Relaxed structures: In0.3125Ga0.6875As/Al0.5Ga0.5As0.375Sb0.625 on In0.375Al0.625As(001)

Each layer is strained to the substrate's lattice, and an alloy is one quasirandom cell.

A superlattice of the two layers (Al14As31Ga25In9Sb17), relaxed in r2SCAN:
96
Lattice="8.235 0 0 0 8.235 0 0 0 35.5072" pbc="T T T"
In 0.034 4.162 0.846
Ga 4.088 4.152 0.831
In 0.014 8.187 0.796
In 4.113 8.215 0.783
As 6.08 4.222 2.248
As 6.177 8.136 2.329
As 2.067 0 2.399
As 2.156 4.123 2.361
In 6.164 2.082 3.732
Ga 2.079 6.173 3.749
Ga 6.156 6.16 3.721
Ga 2.078 2.066 3.757
As 4.137 6.178 5.115
As 8.216 6.162 5.085
As 0.088 2.066 5.193
As 4.034 2.057 5.219
Ga 0 4.147 6.504
Ga 4.119 4.15 6.51
Ga 4.121 8.202 6.514
Ga 8.232 8.199 6.508
As 2.059 4.219 7.828
As 2.07 8.136 7.848
As 6.162 0.004 7.906
As 6.177 4.118 7.884
In 2.079 2.072 9.292
Ga 6.16 2.075 9.288
Ga 2.075 6.164 9.267
Ga 6.163 6.167 9.272
As 0.016 6.184 10.58
As 8.138 2.049 10.704
As 4.103 6.098 10.663
As 4.216 2.153 10.785
In 0.009 4.159 12.195
Ga 4.121 4.166 12.186
In 0.019 8.191 12.226
In 4.11 8.203 12.212
As 6.083 4.239 13.632
As 2.159 4.122 13.688
As 2.07 0.005 13.836
As 6.177 8.119 13.755
Ga 2.086 2.111 15.139
In 6.163 2.096 15.102
Ga 2.088 6.132 15.133
Ga 6.151 6.142 15.141
As 4.126 6.147 16.536
As 8.229 6.127 16.488
As 0.088 2.105 16.57
As 4.042 2.093 16.609
Al 0.004 8.213 17.815
Al 4.114 8.22 17.861
Ga 4.152 4.139 17.981
Al 8.182 4.139 17.952
As 6.176 4.119 19.379
Sb 2.049 8.205 19.429
Sb 6.186 8.231 19.439
Sb 2.054 4.15 19.522
Al 6.163 2.195 20.893
Al 6.177 6.036 20.904
Al 2.074 2.019 21.019
Ga 2.063 6.22 21.076
Sb 8.201 2.07 22.522
Sb 4.151 2.073 22.583
Sb 4.156 6.16 22.585
Sb 8.198 6.159 22.573
Al 8.1 0.024 24.128
Ga 0.094 4.09 24.128
Ga 4.011 4.119 24.183
Ga 4.24 8.233 24.157
Sb 2.047 0.006 25.596
As 6.192 0.026 25.639
As 2.026 4.091 25.622
Sb 6.195 4.1 25.604
Ga 6.261 6.255 27.035
Al 6.184 1.975 27.128
Ga 2.051 2.14 27.121
Ga 1.961 6.071 27.055
As 4.128 2.09 28.486
As 8.224 2.06 28.512
Sb 4.123 6.162 28.509
As 8.214 6.163 28.512
Al 4.089 0.126 29.919
Al 8.126 4.106 29.901
Al 0.017 8.233 29.868
Ga 4.222 4.024 29.995
Sb 2.044 4.08 31.419
As 6.202 4.082 31.437
Sb 2.051 0.027 31.513
Sb 6.172 0.013 31.472
Al 6.151 6.042 32.914
Al 6.177 2.173 32.974
Ga 2.096 6.135 32.989
Al 2.06 2.09 33.099
Sb 0 6.147 34.474
Sb 8.201 2.082 34.598
Sb 4.15 2.173 34.648
Sb 4.125 6.074 34.584
